Relaxed structures from a DFT study of Ta at the Σ13 (431)[-111] symmetric tilt grain boundary in bcc Mo

They can include metastable forms and reference structures, such as a clean host or a free molecule. Learned potentials proposed many of the starting structures, and made any amorphous part.

A periodic cell (Mo159Ta), relaxed in r2SCAN with the first 24 atoms held:
160
Lattice="10.9146 0 0 -4.5478 9.2756 0 0 0 25.2111" pbc="T T T"
Mo 1.447 1.663 0.618
Mo 4.175 1.663 0.618
Mo 6.904 1.663 0.618
Mo 9.633 1.663 0.618
Mo -2.049 4.208 0.898
Mo 0.68 4.208 0.898
Mo 3.409 4.208 0.898
Mo 6.138 4.208 0.898
Mo -2.865 6.838 1.715
Mo -0.137 6.838 1.715
Mo 2.592 6.838 1.715
Mo 5.321 6.838 1.715
Mo -0.591 2.2 23.496
Mo 2.138 2.2 23.496
Mo 4.866 2.2 23.496
Mo 7.595 2.2 23.496
Mo -4.323 8.845 24.313
Mo -1.594 8.845 24.313
Mo 1.135 8.845 24.313
Mo 3.864 8.845 24.313
Mo -0.827 6.301 24.593
Mo 1.902 6.301 24.593
Mo 4.63 6.301 24.593
Mo 7.359 6.301 24.593
Mo -3.893 9.242 2.326
Mo -1.165 9.243 2.328
Mo 1.564 9.242 2.326
Mo 4.293 9.242 2.328
Mo -0.267 2.517 2.94
Mo 2.462 2.517 2.94
Mo 5.191 2.517 2.94
Mo 7.92 2.517 2.94
Mo -1.124 4.975 3.454
Mo 1.604 4.975 3.453
Mo 4.334 4.976 3.453
Mo 7.062 4.975 3.454
Mo -2.056 7.477 4.157
Mo 0.673 7.477 4.157
Mo 3.402 7.476 4.156
Mo 6.131 7.477 4.157
Mo 1.578 0.707 4.772
Mo 4.308 0.706 4.77
Mo 7.037 0.707 4.77
Mo 9.764 0.704 4.77
Mo 0.655 3.209 5.373
Mo 3.385 3.208 5.372
Mo 6.113 3.208 5.372
Mo 8.842 3.208 5.374
Mo -0.226 5.696 5.966
Mo 2.504 5.695 5.966
Mo 5.232 5.694 5.966
Mo 7.96 5.695 5.965
Mo -3.889 8.207 6.632
Mo -1.16 8.206 6.631
Mo 1.571 8.204 6.632
Mo 4.299 8.209 6.631
Mo -0.22 1.419 7.229
Mo 2.511 1.416 7.221
Mo 5.237 1.416 7.224
Mo 7.966 1.417 7.224
Mo -1.148 3.923 7.828
Mo 1.584 3.921 7.822
Mo 4.316 3.918 7.823
Mo 7.041 3.921 7.828
Mo -2.058 6.424 8.444
Mo 0.667 6.427 8.444
Mo 3.4 6.422 8.444
Mo 6.126 6.424 8.442
Mo -2.989 8.922 9.139
Mo -0.254 8.923 9.136
Mo 2.469 8.924 9.145
Mo 5.196 8.924 9.145
Mo 0.694 2.111 9.641
Mo 3.429 2.109 9.66
Mo 6.161 2.108 9.655
Mo 8.881 2.108 9.659
Mo 2.525 4.675 10.245
Mo -0.226 4.656 10.275
Mo 5.244 4.658 10.274
Mo 7.96 4.665 10.276
Mo -1.247 7.07 10.893
Mo 1.479 7.068 10.894
Mo 4.211 7.066 10.894
Mo 6.935 7.063 10.892
Mo 2.49 0.368 11.666
Mo 5.22 0.411 11.692
Mo 7.936 0.408 11.695
Mo 10.67 0.421 11.698
Mo -1.037 2.961 11.991
Ta 1.715 2.961 12.003
Mo 4.467 2.962 11.992
Mo 7.174 2.961 11.991
Mo -3.28 7.609 13.227
Mo -0.544 7.608 13.229
Mo 2.181 7.614 13.229
Mo 4.907 7.611 13.226
Mo 0.216 5.074 13.506
Mo 2.946 5.068 13.531
Mo 5.68 5.067 13.506
Mo 8.398 5.069 13.505
Mo 3.766 2.444 14.33
Mo 6.494 2.435 14.332
Mo 9.21 2.435 14.331
Mo 1.014 2.43 14.378
Mo 2.064 0.027 14.94
Mo 4.79 0.031 14.94
Mo 7.52 0.028 14.943
Mo 10.244 0.022 14.943
Mo -1.568 6.757 15.553
Mo 1.159 6.761 15.559
Mo 3.89 6.753 15.551
Mo 6.62 6.756 15.552
Mo -0.716 4.303 16.071
Mo 2.018 4.302 16.078
Mo 4.75 4.297 16.073
Mo 7.474 4.298 16.067
Mo 0.22 1.794 16.775
Mo 2.952 1.793 16.776
Mo 5.677 1.793 16.773
Mo 8.407 1.793 16.774
Mo -3.412 8.566 17.386
Mo -0.684 8.567 17.387
Mo 2.045 8.565 17.385
Mo 4.774 8.566 17.387
Mo -2.491 6.063 17.988
Mo 0.237 6.064 17.988
Mo 2.967 6.063 17.988
Mo 5.695 6.062 17.987
Mo -1.61 3.575 18.579
Mo 1.118 3.576 18.581
Mo 3.848 3.575 18.581
Mo 6.577 3.575 18.58
Mo 2.052 1.063 19.248
Mo 4.782 1.062 19.249
Mo 7.51 1.062 19.249
Mo 10.238 1.061 19.254
Mo 3.841 7.85 19.839
Mo -1.616 7.851 19.839
Mo 1.113 7.851 19.839
Mo 6.571 7.85 19.839
Mo -0.694 5.347 20.441
Mo 2.035 5.348 20.441
Mo 4.764 5.347 20.441
Mo 7.493 5.347 20.44
Mo 0.223 2.844 21.055
Mo 2.951 2.844 21.055
Mo 5.68 2.844 21.055
Mo 8.408 2.844 21.056
Mo 1.153 0.339 21.76
Mo 3.881 0.339 21.758
Mo 6.61 0.339 21.759
Mo 9.339 0.34 21.757
Mo -2.539 7.157 22.271
Mo 0.19 7.157 22.271
Mo 2.919 7.157 22.27
Mo 5.647 7.156 22.27
Mo -1.618 4.606 22.884
Mo 1.111 4.607 22.885
Mo 3.839 4.606 22.884
Mo 6.568 4.606 22.884

A slab (Mo159Ta), relaxed in r2SCAN with the first 24 atoms held:
160
Lattice="10.9146 0 0 -4.5478 9.2756 0 0 0 36.94" pbc="T T F"
Mo -0.585 2.224 16.757
Mo 2.144 2.224 16.757
Mo 4.873 2.224 16.757
Mo 7.601 2.224 16.757
Mo -4.319 8.871 17.565
Mo -1.59 8.871 17.565
Mo 1.139 8.871 17.565
Mo 3.868 8.871 17.565
Mo -0.819 6.332 17.856
Mo 1.911 6.332 17.856
Mo 4.639 6.332 17.856
Mo 7.368 6.332 17.856
Mo 1.452 1.682 19.084
Mo 4.18 1.682 19.084
Mo 6.909 1.682 19.084
Mo 9.638 1.682 19.084
Mo -2.052 4.222 19.363
Mo 0.677 4.222 19.363
Mo 3.405 4.222 19.363
Mo 6.134 4.222 19.363
Mo -2.862 6.845 20.187
Mo -0.134 6.845 20.187
Mo 2.595 6.845 20.187
Mo 5.324 6.845 20.187
Mo -3.421 7.449 6.494
Mo -0.693 7.449 6.494
Mo 2.036 7.449 6.494
Mo 4.765 7.449 6.494
Mo 0.18 5.029 7.017
Mo 2.909 5.029 7.017
Mo 5.638 5.029 7.017
Mo 8.366 5.029 7.017
Mo 1.142 2.527 7.618
Mo 3.87 2.527 7.618
Mo 6.599 2.527 7.618
Mo 9.328 2.527 7.618
Mo 2.034 0.053 8.11
Mo 4.763 0.052 8.11
Mo 7.491 0.052 8.11
Mo 10.22 0.052 8.11
Mo -1.567 6.814 8.769
Mo 1.162 6.814 8.769
Mo 3.89 6.814 8.769
Mo 6.619 6.814 8.769
Mo -0.679 4.312 9.372
Mo 2.049 4.312 9.372
Mo 4.778 4.312 9.372
Mo 7.507 4.312 9.372
Mo 0.264 1.813 9.998
Mo 2.993 1.813 9.998
Mo 5.721 1.813 9.998
Mo 8.45 1.813 9.998
Mo -3.394 8.61 10.602
Mo -0.666 8.61 10.602
Mo 2.063 8.61 10.602
Mo 4.792 8.61 10.602
Mo -2.492 6.098 11.256
Mo 0.237 6.098 11.256
Mo 2.965 6.098 11.256
Mo 5.694 6.098 11.256
Mo -1.597 3.588 11.849
Mo 1.131 3.588 11.849
Mo 3.86 3.588 11.849
Mo 6.589 3.588 11.849
Mo 2.063 1.084 12.498
Mo 4.792 1.084 12.498
Mo 7.521 1.084 12.498
Mo 10.249 1.084 12.498
Mo -1.613 7.887 13.09
Mo 1.115 7.887 13.09
Mo 3.844 7.887 13.09
Mo 6.573 7.887 13.09
Mo -0.674 5.38 13.701
Mo 2.055 5.38 13.701
Mo 4.783 5.38 13.7
Mo 7.512 5.38 13.7
Mo 0.237 2.874 14.312
Mo 2.966 2.874 14.312
Mo 5.694 2.874 14.312
Mo 8.423 2.874 14.312
Mo 1.164 0.369 15.008
Mo 3.893 0.369 15.008
Mo 6.621 0.369 15.008
Mo 9.35 0.369 15.007
Mo -2.529 7.183 15.521
Mo 0.2 7.183 15.521
Mo 2.928 7.183 15.521
Mo 5.657 7.183 15.521
Mo -1.609 4.632 16.149
Mo 1.12 4.632 16.149
Mo 3.849 4.632 16.149
Mo 6.577 4.631 16.148
Mo -3.889 9.255 20.792
Mo -1.161 9.255 20.793
Mo 1.568 9.255 20.791
Mo 4.296 9.255 20.791
Mo -0.262 2.531 21.416
Mo 2.467 2.532 21.416
Mo 5.196 2.532 21.416
Mo 7.924 2.532 21.417
Mo -1.115 4.992 21.93
Mo 1.614 4.992 21.931
Mo 4.342 4.992 21.929
Mo 7.072 4.992 21.93
Mo -2.043 7.498 22.632
Mo 0.687 7.497 22.629
Mo 3.415 7.499 22.629
Mo 6.143 7.496 22.627
Mo 1.593 0.727 23.241
Mo 4.322 0.728 23.239
Mo 7.051 0.728 23.238
Mo 9.781 0.728 23.24
Mo 0.655 3.234 23.849
Mo 3.384 3.234 23.849
Mo 8.841 3.235 23.849
Mo 6.11 3.235 23.85
Mo -0.216 5.707 24.44
Mo 2.514 5.705 24.442
Mo 5.243 5.711 24.441
Mo 7.97 5.707 24.441
Mo -3.876 8.215 25.096
Mo -1.146 8.211 25.09
Mo 1.579 8.212 25.091
Mo 4.311 8.212 25.09
Mo -0.225 1.447 25.684
Mo 2.505 1.447 25.68
Mo 5.234 1.444 25.682
Mo 7.962 1.446 25.681
Mo -1.125 3.957 26.337
Mo 1.6 3.958 26.334
Mo 4.328 3.952 26.341
Mo 7.057 3.957 26.334
Mo -2.019 6.436 26.939
Mo 0.715 6.439 26.939
Mo 3.44 6.437 26.938
Mo 6.164 6.429 26.938
Mo -2.961 8.93 27.559
Mo -0.239 8.938 27.579
Mo 2.501 8.936 27.561
Mo 5.225 8.937 27.569
Mo 0.713 2.155 28.183
Mo 3.428 2.161 28.165
Mo 6.161 2.163 28.17
Mo 8.889 2.171 28.165
Mo -0.249 4.685 28.818
Mo 2.483 4.675 28.826
Mo 5.212 4.688 28.824
Mo 7.934 4.678 28.826
Mo -1.139 7.131 29.325
Mo 4.316 7.148 29.32
Mo 1.601 7.157 29.323
Mo 7.051 7.152 29.331
Mo 5.213 0.369 29.926
Mo 7.909 0.388 29.921
Mo 10.614 0.377 29.926
Ta 2.456 0.347 30.021
Mo -1.156 2.817 30.443
Mo 4.29 2.792 30.438
Mo 7.039 2.806 30.444
Mo 1.561 2.851 30.454

A slab (Mo159Ta), relaxed in r2SCAN with the first 24 atoms held:
160
Lattice="10.9146 0 0 -4.5478 9.2756 0 0 0 36.94" pbc="T T F"
Mo -0.585 2.224 16.757
Mo 2.144 2.224 16.757
Mo 4.873 2.224 16.757
Mo 7.601 2.224 16.757
Mo -4.319 8.871 17.565
Mo -1.59 8.871 17.565
Mo 1.139 8.871 17.565
Mo 3.868 8.871 17.565
Mo -0.819 6.332 17.856
Mo 1.911 6.332 17.856
Mo 4.639 6.332 17.856
Mo 7.368 6.332 17.856
Mo 1.452 1.682 19.084
Mo 4.18 1.682 19.084
Mo 6.909 1.682 19.084
Mo 9.638 1.682 19.084
Mo -2.052 4.222 19.363
Mo 0.677 4.222 19.363
Mo 3.405 4.222 19.363
Mo 6.134 4.222 19.363
Mo -2.862 6.845 20.187
Mo -0.134 6.845 20.187
Mo 2.595 6.845 20.187
Mo 5.324 6.845 20.187
Mo -3.421 7.45 6.495
Mo -0.692 7.45 6.495
Mo 2.036 7.45 6.495
Mo 4.765 7.45 6.495
Mo 0.18 5.03 7.017
Mo 2.909 5.03 7.017
Mo 5.638 5.03 7.017
Mo 8.366 5.03 7.017
Mo 1.142 2.528 7.618
Mo 3.871 2.528 7.618
Mo 6.599 2.528 7.618
Mo 9.328 2.528 7.618
Mo 2.034 0.053 8.11
Mo 4.763 0.053 8.11
Mo 7.491 0.053 8.11
Mo 10.22 0.053 8.11
Mo -1.566 6.815 8.769
Mo 1.162 6.815 8.769
Mo 3.891 6.815 8.769
Mo 6.62 6.815 8.769
Mo -0.679 4.312 9.372
Mo 2.05 4.312 9.372
Mo 4.778 4.312 9.372
Mo 7.507 4.312 9.372
Mo 0.264 1.813 9.998
Mo 2.993 1.813 9.998
Mo 5.721 1.813 9.998
Mo 8.45 1.813 9.998
Mo -3.394 8.611 10.602
Mo -0.666 8.611 10.602
Mo 2.063 8.611 10.602
Mo 4.792 8.611 10.602
Mo -2.492 6.098 11.256
Mo 0.237 6.098 11.256
Mo 2.966 6.098 11.256
Mo 5.694 6.098 11.256
Mo -1.597 3.588 11.849
Mo 1.132 3.588 11.849
Mo 3.86 3.588 11.849
Mo 6.589 3.588 11.849
Mo 2.064 1.084 12.498
Mo 4.792 1.084 12.498
Mo 7.521 1.084 12.498
Mo 10.249 1.084 12.498
Mo -1.613 7.887 13.09
Mo 1.116 7.887 13.09
Mo 3.844 7.887 13.09
Mo 6.573 7.887 13.09
Mo -0.674 5.38 13.701
Mo 2.055 5.38 13.701
Mo 4.784 5.38 13.7
Mo 7.512 5.38 13.7
Mo 0.237 2.874 14.312
Mo 2.966 2.874 14.312
Mo 5.694 2.874 14.312
Mo 8.423 2.874 14.312
Mo 1.164 0.369 15.007
Mo 3.893 0.369 15.007
Mo 6.621 0.369 15.007
Mo 9.35 0.369 15.007
Mo -2.529 7.183 15.521
Mo 0.2 7.183 15.521
Mo 2.928 7.183 15.521
Mo 5.657 7.183 15.521
Mo -1.609 4.632 16.149
Mo 1.12 4.632 16.149
Mo 3.849 4.632 16.148
Mo 6.577 4.632 16.149
Mo -3.889 9.256 20.793
Mo -1.16 9.256 20.793
Mo 1.569 9.255 20.791
Mo 4.296 9.255 20.792
Mo -0.262 2.532 21.417
Mo 2.468 2.533 21.416
Mo 5.196 2.533 21.416
Mo 7.925 2.533 21.416
Mo -1.115 4.993 21.931
Mo 1.614 4.993 21.932
Mo 4.342 4.993 21.931
Mo 7.071 4.993 21.931
Mo -2.042 7.498 22.629
Mo 0.687 7.498 22.63
Mo 3.416 7.5 22.629
Mo 6.142 7.499 22.631
Mo 1.595 0.729 23.238
Mo 4.324 0.728 23.237
Mo 7.053 0.729 23.24
Mo 9.78 0.73 23.24
Mo 0.655 3.237 23.846
Mo 3.386 3.234 23.847
Mo 6.112 3.236 23.849
Mo 8.84 3.237 23.85
Mo -0.22 5.711 24.441
Mo 2.513 5.707 24.445
Mo 5.24 5.708 24.441
Mo 7.969 5.71 24.441
Mo -3.876 8.21 25.091
Mo -1.145 8.212 25.09
Mo 1.581 8.211 25.093
Mo 4.308 8.212 25.095
Mo -0.227 1.444 25.675
Mo 2.51 1.445 25.68
Mo 5.238 1.446 25.681
Mo 7.957 1.447 25.685
Mo -1.131 3.962 26.335
Mo 1.608 3.976 26.32
Mo 4.335 3.959 26.337
Mo 7.057 3.963 26.339
Mo -2.016 6.443 26.948
Mo 0.713 6.44 26.946
Mo 3.444 6.439 26.945
Mo 6.169 6.437 26.942
Mo -2.951 8.916 27.565
Mo -0.225 8.934 27.573
Mo 2.498 8.934 27.572
Mo 5.226 8.935 27.575
Ta 0.701 2.168 28.166
Mo 3.447 2.164 28.165
Mo 6.158 2.164 28.181
Mo 8.868 2.163 28.172
Mo -0.25 4.69 28.841
Mo 2.489 4.671 28.84
Mo 5.215 4.68 28.833
Mo 7.934 4.68 28.835
Mo 4.318 7.149 29.327
Mo -1.132 7.151 29.333
Mo 1.597 7.154 29.329
Mo 7.046 7.154 29.328
Mo 2.449 0.39 29.932
Mo 5.181 0.375 29.93
Mo 7.907 0.377 29.927
Mo 10.632 0.368 29.95
Mo -1.157 2.798 30.439
Mo 1.648 2.809 30.505
Mo 4.289 2.805 30.462
Mo 7.022 2.8 30.459

A slab (Mo159Ta), relaxed in r2SCAN with the first 24 atoms held:
160
Lattice="10.9146 0 0 -4.5478 9.2756 0 0 0 36.94" pbc="T T F"
Mo -0.585 2.224 16.757
Mo 2.144 2.224 16.757
Mo 4.873 2.224 16.757
Mo 7.601 2.224 16.757
Mo -4.319 8.871 17.565
Mo -1.59 8.871 17.565
Mo 1.139 8.871 17.565
Mo 3.868 8.871 17.565
Mo -0.819 6.332 17.856
Mo 1.911 6.332 17.856
Mo 4.639 6.332 17.856
Mo 7.368 6.332 17.856
Mo 1.452 1.682 19.084
Mo 4.18 1.682 19.084
Mo 6.909 1.682 19.084
Mo 9.638 1.682 19.084
Mo -2.052 4.222 19.363
Mo 0.677 4.222 19.363
Mo 3.405 4.222 19.363
Mo 6.134 4.222 19.363
Mo -2.862 6.845 20.187
Mo -0.134 6.845 20.187
Mo 2.595 6.845 20.187
Mo 5.324 6.845 20.187
Mo -3.419 7.453 6.494
Mo -0.69 7.453 6.494
Mo 2.039 7.453 6.494
Mo 4.767 7.453 6.494
Mo 0.182 5.033 7.017
Mo 2.911 5.034 7.017
Mo 5.64 5.034 7.017
Mo 8.369 5.033 7.017
Mo 1.144 2.531 7.618
Mo 3.873 2.531 7.618
Mo 6.601 2.531 7.618
Mo 9.33 2.531 7.618
Mo 2.036 0.056 8.109
Mo 4.765 0.056 8.109
Mo 7.493 0.056 8.109
Mo 10.222 0.056 8.109
Mo -1.565 6.818 8.769
Mo 1.164 6.818 8.769
Mo 3.892 6.818 8.769
Mo 6.621 6.818 8.769
Mo -0.678 4.316 9.372
Mo 2.051 4.316 9.372
Mo 4.78 4.316 9.372
Mo 7.508 4.316 9.372
Mo 0.266 1.816 9.998
Mo 2.994 1.816 9.998
Mo 5.723 1.816 9.998
Mo 8.452 1.816 9.998
Mo -3.393 8.613 10.602
Mo -0.664 8.613 10.602
Mo 2.064 8.613 10.602
Mo 4.793 8.613 10.602
Mo -2.49 6.101 11.256
Mo 0.238 6.101 11.256
Mo 2.967 6.101 11.256
Mo 5.696 6.101 11.256
Mo -1.596 3.59 11.849
Mo 1.133 3.59 11.849
Mo 3.861 3.59 11.849
Mo 6.59 3.59 11.849
Mo 2.065 1.086 12.498
Mo 4.793 1.086 12.498
Mo 7.522 1.086 12.498
Mo 10.251 1.086 12.498
Mo -1.612 7.889 13.09
Mo 1.117 7.889 13.09
Mo 3.845 7.889 13.09
Mo 6.574 7.889 13.09
Mo -0.673 5.382 13.7
Mo 2.056 5.382 13.701
Mo 4.784 5.382 13.7
Mo 7.513 5.382 13.7
Mo 0.238 2.875 14.312
Mo 2.966 2.875 14.311
Mo 5.695 2.875 14.312
Mo 8.424 2.875 14.312
Mo 1.165 0.37 15.007
Mo 3.893 0.37 15.007
Mo 6.622 0.37 15.007
Mo 9.351 0.37 15.007
Mo -2.528 7.184 15.521
Mo 0.2 7.184 15.521
Mo 2.929 7.184 15.521
Mo 5.657 7.183 15.521
Mo -1.609 4.632 16.148
Mo 1.12 4.632 16.149
Mo 3.849 4.632 16.148
Mo 6.577 4.632 16.148
Mo -3.888 9.256 20.793
Mo -1.16 9.256 20.794
Mo 1.569 9.256 20.794
Mo 4.298 9.256 20.793
Mo -0.262 2.534 21.416
Mo 2.467 2.534 21.416
Mo 5.195 2.534 21.416
Mo 7.925 2.534 21.417
Mo -1.113 4.995 21.931
Mo 1.614 4.994 21.932
Mo 4.343 4.994 21.931
Mo 7.072 4.993 21.932
Mo -2.041 7.499 22.631
Mo 0.686 7.5 22.633
Mo 3.418 7.498 22.629
Mo 6.146 7.498 22.628
Mo 1.594 0.73 23.24
Mo 4.32 0.733 23.239
Mo 7.051 0.731 23.236
Mo 9.782 0.729 23.237
Mo 3.383 3.238 23.85
Mo 6.11 3.239 23.85
Mo 0.654 3.237 23.851
Mo 8.841 3.235 23.852
Mo -0.218 5.707 24.444
Mo 2.514 5.707 24.441
Mo 5.244 5.709 24.442
Mo 7.971 5.708 24.444
Mo -3.873 8.214 25.091
Mo -1.152 8.214 25.093
Mo 1.576 8.21 25.075
Mo 4.316 8.213 25.087
Mo -0.218 1.449 25.686
Mo 2.504 1.452 25.684
Mo 5.231 1.453 25.683
Mo 7.968 1.461 25.672
Mo -1.125 3.962 26.344
Mo 1.601 3.96 26.34
Mo 4.329 3.965 26.342
Mo 7.061 3.965 26.341
Mo -2.016 6.438 26.946
Mo 0.714 6.436 26.95
Mo 3.446 6.426 26.945
Mo 6.175 6.439 26.947
Mo -2.958 8.94 27.576
Mo -0.247 8.939 27.571
Ta 2.5 8.94 27.559
Mo 5.247 8.942 27.573
Mo 0.707 2.169 28.177
Mo 3.428 2.168 28.177
Mo 6.159 2.188 28.181
Mo 8.889 2.167 28.178
Mo -0.247 4.675 28.838
Mo 2.484 4.68 28.838
Mo 5.215 4.675 28.839
Mo 7.944 4.684 28.838
Mo 7.051 7.15 29.335
Mo -1.137 7.152 29.329
Mo 4.317 7.158 29.327
Mo 1.582 7.132 29.357
Mo 2.442 0.383 29.938
Mo 5.181 0.379 29.926
Mo 10.642 0.385 29.932
Mo 7.91 0.397 29.966
Mo -1.145 2.805 30.451
Mo 1.581 2.804 30.458
Mo 4.302 2.795 30.457
Mo 7.04 2.804 30.46

A slab (Mo159Ta), relaxed in r2SCAN with the first 24 atoms held:
160
Lattice="10.9146 0 0 -4.5478 9.2756 0 0 0 36.94" pbc="T T F"
Mo -0.585 2.224 16.757
Mo 2.144 2.224 16.757
Mo 4.873 2.224 16.757
Mo 7.601 2.224 16.757
Mo -4.319 8.871 17.565
Mo -1.59 8.871 17.565
Mo 1.139 8.871 17.565
Mo 3.868 8.871 17.565
Mo -0.819 6.332 17.856
Mo 1.911 6.332 17.856
Mo 4.639 6.332 17.856
Mo 7.368 6.332 17.856
Mo 1.452 1.682 19.084
Mo 4.18 1.682 19.084
Mo 6.909 1.682 19.084
Mo 9.638 1.682 19.084
Mo -2.052 4.222 19.363
Mo 0.677 4.222 19.363
Mo 3.405 4.222 19.363
Mo 6.134 4.222 19.363
Mo -2.862 6.845 20.187
Mo -0.134 6.845 20.187
Mo 2.595 6.845 20.187
Mo 5.324 6.845 20.187
Mo -3.42 7.45 6.495
Mo -0.692 7.45 6.495
Mo 2.037 7.45 6.495
Mo 4.766 7.45 6.495
Mo 0.181 5.032 7.017
Mo 2.91 5.032 7.017
Mo 5.639 5.032 7.017
Mo 8.367 5.032 7.017
Mo 1.143 2.53 7.618
Mo 3.872 2.53 7.618
Mo 6.6 2.53 7.618
Mo 9.329 2.53 7.618
Mo 2.035 0.055 8.11
Mo 4.764 0.055 8.11
Mo 7.492 0.055 8.11
Mo 10.221 0.055 8.11
Mo -1.566 6.816 8.769
Mo 1.163 6.816 8.769
Mo 3.892 6.816 8.769
Mo 6.62 6.816 8.769
Mo -0.679 4.313 9.372
Mo 2.05 4.313 9.372
Mo 4.779 4.313 9.372
Mo 7.507 4.313 9.372
Mo 0.265 1.814 9.998
Mo 2.993 1.814 9.998
Mo 5.722 1.814 9.998
Mo 8.451 1.814 9.998
Mo -3.394 8.612 10.602
Mo -0.665 8.612 10.602
Mo 2.064 8.612 10.602
Mo 4.792 8.612 10.602
Mo -2.491 6.099 11.256
Mo 0.238 6.099 11.256
Mo 2.966 6.099 11.256
Mo 5.695 6.099 11.256
Mo -1.596 3.589 11.849
Mo 1.132 3.589 11.849
Mo 3.861 3.589 11.849
Mo 6.589 3.589 11.849
Mo 2.064 1.085 12.498
Mo 4.793 1.085 12.498
Mo 7.521 1.085 12.498
Mo 10.25 1.085 12.498
Mo -1.613 7.888 13.09
Mo 1.116 7.888 13.09
Mo 3.845 7.888 13.09
Mo 6.573 7.888 13.09
Mo -0.674 5.381 13.7
Mo 2.055 5.381 13.7
Mo 4.784 5.381 13.7
Mo 7.512 5.381 13.7
Mo 0.237 2.875 14.312
Mo 2.966 2.875 14.312
Mo 5.695 2.875 14.312
Mo 8.423 2.875 14.312
Mo 1.164 0.37 15.008
Mo 3.893 0.37 15.008
Mo 6.621 0.37 15.008
Mo 9.35 0.37 15.008
Mo -2.529 7.183 15.521
Mo 0.2 7.183 15.522
Mo 2.929 7.183 15.521
Mo 5.657 7.183 15.521
Mo -1.609 4.632 16.148
Mo 1.12 4.632 16.149
Mo 3.849 4.632 16.148
Mo 6.577 4.632 16.148
Mo -3.889 9.256 20.792
Mo -1.161 9.256 20.793
Mo 1.569 9.256 20.793
Mo 4.297 9.255 20.792
Mo -0.262 2.533 21.414
Mo 2.467 2.534 21.417
Mo 5.196 2.534 21.415
Mo 7.925 2.534 21.415
Mo -1.113 4.993 21.932
Mo 1.614 4.993 21.933
Mo 4.343 4.994 21.93
Mo 7.072 4.993 21.931
Mo -2.043 7.5 22.63
Mo 0.686 7.499 22.63
Mo 3.415 7.499 22.631
Mo 6.143 7.499 22.629
Mo 1.592 0.732 23.239
Mo 4.322 0.731 23.238
Mo 7.051 0.73 23.238
Mo 9.781 0.733 23.238
Mo 3.386 3.236 23.847
Mo 6.113 3.237 23.849
Mo 8.844 3.236 23.85
Mo 0.658 3.24 23.856
Mo -0.217 5.711 24.441
Mo 2.514 5.709 24.439
Mo 5.242 5.708 24.442
Mo 7.971 5.709 24.441
Mo -3.878 8.214 25.09
Mo -1.148 8.215 25.09
Mo 1.579 8.215 25.092
Mo 4.309 8.213 25.092
Mo -0.225 1.446 25.687
Mo 2.506 1.448 25.681
Mo 7.963 1.449 25.681
Mo 5.234 1.45 25.681
Mo -1.129 3.959 26.339
Mo 1.596 3.955 26.329
Mo 4.329 3.962 26.341
Mo 7.063 3.959 26.334
Mo -2.015 6.439 26.939
Mo 0.714 6.437 26.944
Mo 3.441 6.443 26.94
Mo 6.175 6.437 26.94
Mo -2.958 8.937 27.564
Mo -0.235 8.944 27.563
Mo 2.498 8.945 27.567
Mo 5.227 8.941 27.566
Mo 0.707 2.162 28.179
Mo 3.429 2.162 28.171
Mo 6.163 2.165 28.172
Mo 8.889 2.165 28.17
Mo -0.255 4.675 28.835
Mo 5.253 4.687 28.832
Mo 7.945 4.676 28.834
Ta 2.503 4.691 28.881
Mo -1.139 7.153 29.324
Mo 1.576 7.22 29.338
Mo 4.321 7.158 29.323
Mo 7.062 7.16 29.319
Mo 2.453 0.369 29.927
Mo 5.18 0.374 29.926
Mo 7.917 0.386 29.927
Mo 10.624 0.369 29.923
Mo 4.291 2.792 30.449
Mo 1.573 2.717 30.499
Mo -1.153 2.79 30.451
Mo 7.041 2.785 30.452
